Relaxed structures from a DFT study of EtOH adsorbed on hydroxylated monoclinic HfO2(-111), with 2.3 terminal OH and 2.3 bridging OH per nm²

They can include metastable forms and reference structures, such as a clean host or a free molecule. Learned potentials proposed many of the starting structures, and made any amorphous part.

A slab (C2H18Hf36O79), relaxed in r2SCAN+rVV10 with the first 45 atoms held:
135
Lattice="11.8704 0 0 -4.9449 11.0328 0 0 0 32" pbc="T T F"
H 5.751 0.775 5.004
H 0.148 4.439 5
H 6.411 8.122 5.001
O 6.536 0.742 5.556
O 0.933 4.409 5.553
O 7.196 8.091 5.554
H 7.313 2.317 5.789
H 1.708 5.995 5.787
H -3.897 9.674 5.787
O 7.827 3.063 6.194
O 2.221 6.74 6.193
O -3.384 10.418 6.194
O 10.59 0.437 6.717
O 4.985 4.115 6.717
O -0.62 7.793 6.717
O 4.18 0.523 6.891
O -1.425 4.201 6.891
O 4.84 7.878 6.891
O 1.743 1.992 7.309
Hf 9.5 2.307 7.263
O 8.008 5.67 7.308
Hf 3.895 5.984 7.263
O 2.403 9.348 7.307
Hf -1.71 9.662 7.263
Hf 6.26 0.164 7.485
O 8.253 0.694 7.528
Hf 3.756 2.563 7.468
Hf 0.655 3.841 7.484
O 2.648 4.372 7.528
Hf -1.849 6.241 7.467
Hf 6.92 7.519 7.484
O -2.957 8.05 7.527
Hf 4.416 9.918 7.467
Hf 0.508 0.409 7.787
Hf 6.774 4.087 7.787
Hf 1.168 7.764 7.787
O 5.817 2.115 8.188
O 0.213 5.793 8.187
O 6.478 9.47 8.187
O -0.555 2.245 8.378
O 5.71 5.923 8.378
O 0.104 9.6 8.378
O 8.502 3.201 8.729
O 2.897 6.879 8.728
O -2.708 10.556 8.728
O 3.698 2.77 9.434
O -1.907 6.451 9.441
O 4.364 10.121 9.433
O 6.612 0.149 9.78
O 1.005 3.831 9.795
O 7.283 7.503 9.798
O 0.207 0.296 9.941
O 6.47 3.979 9.939
O 0.866 7.655 9.942
Hf 5.489 1.976 10.294
Hf -0.133 5.668 10.322
Hf 6.161 9.329 10.297
Hf -0.267 2.279 10.543
Hf 6.002 5.959 10.545
Hf 0.392 9.633 10.543
O 4.22 0.415 10.606
O -1.386 4.087 10.618
O 4.887 7.77 10.605
O 9.625 1.681 10.673
O 4.019 5.36 10.675
Hf 2.911 7.177 10.744
O -1.581 9.036 10.689
Hf 8.507 3.493 10.751
Hf -2.699 10.846 10.751
Hf 8.363 0.12 10.977
Hf 2.755 3.795 10.98
Hf -2.827 7.461 11.023
O 2.433 9.156 11.345
O 1.772 1.794 11.353
O 8.031 5.47 11.366
O 7.228 1.945 11.498
O 1.636 5.632 11.514
O -3.969 9.301 11.522
O 4.544 3.004 11.85
O 5.212 10.358 11.848
O -1.065 6.657 11.888
O -0.276 2.536 12.575
O 5.973 6.216 12.578
O 0.39 9.928 12.566
O 8.789 3.498 12.904
O 3.224 7.212 12.902
O -2.41 10.892 12.921
O 2.417 3.663 13.087
O -3.179 7.333 13.13
O 3.091 11.024 13.077
Hf 1.469 1.682 13.504
Hf 7.726 5.348 13.509
Hf 2.136 9.05 13.488
Hf 1.987 5.628 13.747
O 5.591 1.405 13.751
Hf 7.586 1.927 13.801
Hf 4.487 3.217 13.811
O -0.003 5.066 13.786
O 6.253 8.752 13.753
Hf -3.621 9.288 13.811
Hf 5.153 10.571 13.81
Hf -1.126 6.891 13.938
O 0.917 7.472 13.897
O 0.241 0.1 14.008
Hf -1.274 3.468 14.028
O 6.496 3.774 14.009
Hf 5.007 7.152 14.039
Hf -0.6 10.834 14.027
O 9.663 1.57 14.414
O 4.02 5.253 14.42
O -1.551 8.959 14.419
O 3.257 1.674 14.577
O 9.492 5.273 14.551
O 3.918 9.024 14.575
O 0.412 2.705 15.11
O 6.672 6.384 15.104
O 1.083 10.075 15.09
H 0.917 3.437 15.519
H 7.191 7.133 15.502
H 1.601 10.829 15.485
O 7.308 1.329 15.732
O 7.957 8.687 15.74
O 1.641 5.219 15.771
H 0.26 6.03 16.106
O -0.528 6.653 16.125
H 8.108 1.286 16.262
H 2.425 5.224 16.327
H -3.128 8.632 16.29
H 0.797 8.145 16.692
H -0.908 8.503 16.893
C -0.156 7.723 17.019
C -0.1 7.218 18.442
H 0.649 6.431 18.544
H -1.065 6.816 18.751
H 0.172 8.032 19.117

A slab (C2H18Hf36O79), relaxed in r2SCAN+rVV10 with the first 45 atoms held:
135
Lattice="11.8704 0 0 -4.9449 11.0328 0 0 0 32" pbc="T T F"
H 5.751 0.775 5.004
H 0.148 4.439 5
H 6.411 8.122 5.001
O 6.536 0.742 5.556
O 0.933 4.409 5.553
O 7.196 8.091 5.554
H 7.313 2.317 5.789
H 1.708 5.995 5.787
H -3.897 9.674 5.787
O 7.827 3.063 6.194
O 2.221 6.74 6.193
O -3.384 10.418 6.194
O 10.59 0.437 6.717
O 4.985 4.115 6.717
O -0.62 7.793 6.717
O 4.18 0.523 6.891
O -1.425 4.201 6.891
O 4.84 7.878 6.891
O 1.743 1.992 7.309
Hf 9.5 2.307 7.263
O 8.008 5.67 7.308
Hf 3.895 5.984 7.263
O 2.403 9.348 7.307
Hf -1.71 9.662 7.263
Hf 6.26 0.164 7.485
O 8.253 0.694 7.528
Hf 3.756 2.563 7.468
Hf 0.655 3.841 7.484
O 2.648 4.372 7.528
Hf -1.849 6.241 7.467
Hf 6.92 7.519 7.484
O -2.957 8.05 7.527
Hf 4.416 9.918 7.467
Hf 0.508 0.409 7.787
Hf 6.774 4.087 7.787
Hf 1.168 7.764 7.787
O 5.817 2.115 8.188
O 0.213 5.793 8.187
O 6.478 9.47 8.187
O -0.555 2.245 8.378
O 5.71 5.923 8.378
O 0.104 9.6 8.378
O 8.502 3.201 8.729
O 2.897 6.879 8.728
O -2.708 10.556 8.728
O 3.699 2.771 9.434
O -1.908 6.45 9.44
O 4.363 10.121 9.434
O 6.614 0.148 9.781
O 1.005 3.83 9.794
O 7.282 7.504 9.798
O 0.207 0.296 9.941
O 6.47 3.978 9.938
O 0.866 7.656 9.942
Hf 5.49 1.976 10.294
Hf -0.132 5.667 10.321
Hf 6.16 9.329 10.297
Hf -0.267 2.278 10.542
Hf 6.001 5.959 10.544
Hf 0.392 9.633 10.545
O 4.221 0.415 10.604
O -1.385 4.086 10.62
O 4.887 7.77 10.607
O 9.625 1.679 10.672
O 4.02 5.36 10.675
Hf 2.91 7.178 10.744
O -1.581 9.037 10.69
Hf 8.507 3.491 10.751
Hf -2.698 10.848 10.75
Hf 8.362 0.119 10.98
Hf 2.755 3.795 10.979
Hf -2.827 7.461 11.021
O 1.773 1.796 11.35
O 8.029 5.469 11.364
O 2.432 9.155 11.35
O 7.229 1.945 11.5
O 1.637 5.633 11.509
O -3.969 9.302 11.521
O 4.545 3.003 11.85
O 5.212 10.357 11.849
O -1.067 6.656 11.886
O -0.277 2.526 12.575
O 5.972 6.216 12.579
O 0.391 9.93 12.569
O 8.791 3.501 12.906
O 3.22 7.209 12.906
O -2.41 10.898 12.917
O 2.418 3.661 13.088
O -3.183 7.331 13.125
O 3.091 11.023 13.081
Hf 1.472 1.68 13.501
Hf 7.725 5.35 13.504
Hf 2.13 9.048 13.497
Hf 1.985 5.627 13.745
O 5.593 1.404 13.758
Hf 7.586 1.926 13.806
Hf 4.489 3.215 13.812
O -0.001 5.056 13.762
O 6.253 8.751 13.758
Hf -3.62 9.291 13.803
Hf 5.153 10.57 13.811
Hf -1.124 6.894 13.933
O 0.909 7.464 13.9
O 0.241 0.101 14.008
Hf -1.27 3.47 14.02
O 6.497 3.775 14.011
Hf 5.005 7.152 14.04
Hf -0.602 10.83 14.035
O 9.665 1.571 14.417
O 4.023 5.249 14.42
O -1.559 8.962 14.4
O 3.257 1.673 14.579
O 9.487 5.281 14.556
O 3.918 9.022 14.574
O 0.415 2.707 15.111
O 6.676 6.388 15.108
O 1.077 10.066 15.094
H 0.918 3.436 15.523
H 7.193 7.141 15.497
H 1.595 10.81 15.5
O 7.314 1.336 15.739
O -3.897 8.698 15.741
O 1.655 5.276 15.782
O -0.52 6.673 16.1
H 0.357 6.181 16.151
H 8.119 1.286 16.261
H 2.461 5.289 16.307
H -3.096 8.7 16.271
H -1.575 4.224 16.865
H -2.39 6.548 16.899
C -1.364 6.345 17.213
C -1.222 4.903 17.645
H -0.185 4.657 17.876
H -1.113 7.02 18.037
H -1.827 4.72 18.535

A slab (C2H18Hf36O79), relaxed in r2SCAN+rVV10 with the first 45 atoms held:
135
Lattice="11.8704 0 0 -4.9449 11.0328 0 0 0 32" pbc="T T F"
H 5.751 0.775 5.004
H 0.148 4.439 5
H 6.411 8.122 5.001
O 6.536 0.742 5.556
O 0.933 4.409 5.553
O 7.196 8.091 5.554
H 7.313 2.317 5.789
H 1.708 5.995 5.787
H -3.897 9.674 5.787
O 7.827 3.063 6.194
O 2.221 6.74 6.193
O -3.384 10.418 6.194
O 10.59 0.437 6.717
O 4.985 4.115 6.717
O -0.62 7.793 6.717
O 4.18 0.523 6.891
O -1.425 4.201 6.891
O 4.84 7.878 6.891
O 1.743 1.992 7.309
Hf 9.5 2.307 7.263
O 8.008 5.67 7.308
Hf 3.895 5.984 7.263
O 2.403 9.348 7.307
Hf -1.71 9.662 7.263
Hf 6.26 0.164 7.485
O 8.253 0.694 7.528
Hf 3.756 2.563 7.468
Hf 0.655 3.841 7.484
O 2.648 4.372 7.528
Hf -1.849 6.241 7.467
Hf 6.92 7.519 7.484
O -2.957 8.05 7.527
Hf 4.416 9.918 7.467
Hf 0.508 0.409 7.787
Hf 6.774 4.087 7.787
Hf 1.168 7.764 7.787
O 5.817 2.115 8.188
O 0.213 5.793 8.187
O 6.478 9.47 8.187
O -0.555 2.245 8.378
O 5.71 5.923 8.378
O 0.104 9.6 8.378
O 8.502 3.201 8.729
O 2.897 6.879 8.728
O -2.708 10.556 8.728
O 3.698 2.77 9.434
O -1.907 6.452 9.441
O 4.364 10.122 9.434
O 6.613 0.149 9.78
O 1.005 3.83 9.795
O 7.284 7.503 9.798
O 0.207 0.296 9.942
O 6.47 3.979 9.939
O 0.866 7.655 9.942
Hf 5.49 1.976 10.294
Hf -0.133 5.668 10.321
Hf 6.161 9.329 10.297
Hf -0.268 2.28 10.544
Hf 6.002 5.959 10.545
Hf 0.392 9.633 10.541
O 4.22 0.415 10.605
O -1.386 4.087 10.616
O 4.887 7.77 10.604
O 9.626 1.68 10.674
O 4.02 5.359 10.675
Hf 2.911 7.177 10.743
O -1.581 9.036 10.691
Hf 8.507 3.492 10.752
Hf -2.699 10.846 10.751
Hf 8.363 0.12 10.977
Hf 2.755 3.795 10.979
Hf -2.827 7.461 11.024
O 2.434 9.155 11.344
O 1.771 1.794 11.353
O 8.031 5.47 11.366
O 7.228 1.945 11.499
O 1.636 5.631 11.512
O -3.969 9.3 11.523
O 4.545 3.003 11.85
O 5.212 10.357 11.849
O -1.067 6.655 11.888
O -0.276 2.539 12.576
O 5.975 6.217 12.578
O 0.395 9.935 12.564
O 8.79 3.497 12.905
O 3.228 7.212 12.901
O -2.411 10.893 12.92
O 2.417 3.663 13.086
O -3.179 7.332 13.131
O 3.092 11.023 13.079
Hf 1.468 1.683 13.504
Hf 7.727 5.348 13.509
Hf 2.136 9.049 13.486
Hf 1.988 5.628 13.744
O 5.593 1.405 13.755
Hf 7.587 1.926 13.803
Hf 4.488 3.217 13.811
O -0.003 5.068 13.789
O 6.253 8.753 13.759
Hf -3.621 9.289 13.811
Hf 5.152 10.571 13.812
Hf -1.125 6.888 13.938
O 0.917 7.471 13.878
O 0.24 0.101 14.008
Hf -1.274 3.469 14.031
O 6.497 3.773 14.011
Hf 5.008 7.151 14.041
Hf -0.601 10.836 14.022
O 9.664 1.57 14.417
O 4.023 5.252 14.419
O -1.55 8.959 14.41
O 3.257 1.675 14.576
O 9.49 5.272 14.553
O 3.915 9.022 14.579
O 0.413 2.708 15.111
O 6.674 6.384 15.105
O 1.071 10.063 15.096
H 0.918 3.441 15.519
H 7.193 7.13 15.504
H 1.592 10.813 15.492
O 7.309 1.321 15.732
O 7.968 8.691 15.742
O 1.649 5.226 15.767
H 0.318 6.109 16.138
O -0.508 6.681 16.119
H 8.11 1.279 16.262
H 2.439 5.237 16.315
H -3.115 8.645 16.29
H -0.721 8.643 16.654
H 1.689 8.104 16.872
C -0.41 7.711 17.126
C 0.993 7.84 17.669
H -1.117 7.457 17.923
H 1.321 6.915 18.148
H 1.022 8.636 18.416

A slab (C2H18Hf36O79), relaxed in r2SCAN+rVV10 with the first 45 atoms held:
135
Lattice="11.8704 0 0 -4.9449 11.0328 0 0 0 32" pbc="T T F"
H 5.751 0.775 5.004
H 0.148 4.439 5
H 6.411 8.122 5.001
O 6.536 0.742 5.556
O 0.933 4.409 5.553
O 7.196 8.091 5.554
H 7.313 2.317 5.789
H 1.708 5.995 5.787
H -3.897 9.674 5.787
O 7.827 3.063 6.194
O 2.221 6.74 6.193
O -3.384 10.418 6.194
O 10.59 0.437 6.717
O 4.985 4.115 6.717
O -0.62 7.793 6.717
O 4.18 0.523 6.891
O -1.425 4.201 6.891
O 4.84 7.878 6.891
O 1.743 1.992 7.309
Hf 9.5 2.307 7.263
O 8.008 5.67 7.308
Hf 3.895 5.984 7.263
O 2.403 9.348 7.307
Hf -1.71 9.662 7.263
Hf 6.26 0.164 7.485
O 8.253 0.694 7.528
Hf 3.756 2.563 7.468
Hf 0.655 3.841 7.484
O 2.648 4.372 7.528
Hf -1.849 6.241 7.467
Hf 6.92 7.519 7.484
O -2.957 8.05 7.527
Hf 4.416 9.918 7.467
Hf 0.508 0.409 7.787
Hf 6.774 4.087 7.787
Hf 1.168 7.764 7.787
O 5.817 2.115 8.188
O 0.213 5.793 8.187
O 6.478 9.47 8.187
O -0.555 2.245 8.378
O 5.71 5.923 8.378
O 0.104 9.6 8.378
O 8.502 3.201 8.729
O 2.897 6.879 8.728
O -2.708 10.556 8.728
O 3.699 2.772 9.434
O -1.908 6.449 9.44
O 4.363 10.121 9.434
O 6.614 0.148 9.781
O 1.005 3.83 9.794
O 7.282 7.504 9.798
O 0.207 0.296 9.941
O 6.47 3.978 9.938
O 0.866 7.655 9.942
Hf 5.49 1.976 10.294
Hf -0.132 5.667 10.321
Hf 6.16 9.329 10.297
Hf -0.267 2.278 10.542
Hf 6.001 5.959 10.545
Hf 0.393 9.633 10.545
O 4.221 0.415 10.604
O -1.385 4.086 10.62
O 4.887 7.77 10.607
O 9.625 1.679 10.673
O 4.02 5.36 10.676
Hf 2.91 7.178 10.744
O -1.581 9.037 10.691
Hf 8.507 3.491 10.751
Hf -2.698 10.848 10.751
Hf 8.363 0.119 10.98
Hf 2.755 3.795 10.979
Hf -2.827 7.461 11.021
O 2.432 9.154 11.35
O 1.773 1.796 11.35
O 8.029 5.469 11.364
O 7.229 1.945 11.499
O 1.638 5.633 11.509
O -3.969 9.302 11.522
O 4.545 3.003 11.85
O 5.213 10.357 11.85
O -1.067 6.655 11.885
O -0.276 2.526 12.574
O 5.973 6.217 12.579
O 0.392 9.931 12.568
O 8.79 3.502 12.906
O 3.22 7.21 12.906
O -2.411 10.9 12.917
O 2.417 3.661 13.089
O -3.183 7.33 13.126
O 3.091 11.023 13.081
Hf 1.472 1.68 13.502
Hf 7.726 5.35 13.506
Hf 2.131 9.049 13.497
Hf 1.987 5.627 13.744
O 5.593 1.405 13.757
Hf 7.586 1.926 13.806
Hf 4.489 3.215 13.812
O 0 5.056 13.764
O 6.254 8.751 13.762
Hf -3.62 9.291 13.803
Hf 5.153 10.57 13.812
Hf -1.125 6.894 13.933
O 0.908 7.465 13.9
O 0.241 0.101 14.011
Hf -1.271 3.469 14.018
O 6.497 3.775 14.011
Hf 5.006 7.151 14.041
Hf -0.602 10.831 14.034
O 9.665 1.571 14.415
O 4.022 5.249 14.42
O -1.558 8.963 14.395
O 3.257 1.673 14.58
O 9.492 5.279 14.559
O 3.918 9.022 14.574
O 0.41 2.711 15.114
O 6.676 6.386 15.108
O 1.077 10.065 15.094
H 0.916 3.44 15.524
H 7.196 7.137 15.5
H 1.594 10.808 15.501
O 7.313 1.335 15.737
O -3.886 8.69 15.741
O 1.651 5.289 15.783
H 0.388 6.235 16.108
O -0.507 6.699 16.104
H 8.116 1.287 16.263
H 2.45 5.305 16.318
H -3.08 8.683 16.263
H -2.324 6.466 17.001
H -1.274 5.057 17.116
C -1.293 6.152 17.174
C -0.771 6.636 18.507
H -0.791 7.725 18.555
H 0.258 6.304 18.661
H -1.382 6.237 19.319
